Relaxed structures: P63/mmc GaS(0001) on P-3m1 CaMg2N2(0001)

1 cell of GaS(0001) on 1 of CaMg2N2(0001), with [1-210] along [11-20]; the film is strained by −1.5% and −1.5% in the plane and +1.1% along its normal. The learned potential PET-MAD placed the film on the substrate, for up to three pairs of terminations. DFT then relaxed up to 6 Å on each side of the interface, with the rest of the substrate held and the rest of the film rigid, and the same atoms of each slab alone.

The strained slab of P63/mmc GaS(0001) alone (6 Ga and 6 S atoms), relaxed in r2SCAN+rVV10:
12
Lattice="3.5231 0 0 -1.7616 3.0511 0 0 0 33.6" pbc="T T F"
S -0.002 2.034 6.649
Ga 3.522 0 7.752
Ga 1.763 3.048 10.195
S 0 2.032 11.294
S 3.521 0.001 14.482
Ga -0.002 2.035 15.582
Ga 0 2.036 18.018
S -0.001 0.002 19.117
S -0.004 2.037 22.306
Ga 3.52 0.004 23.405
Ga 3.517 0.004 25.849
S -0.007 2.039 26.951
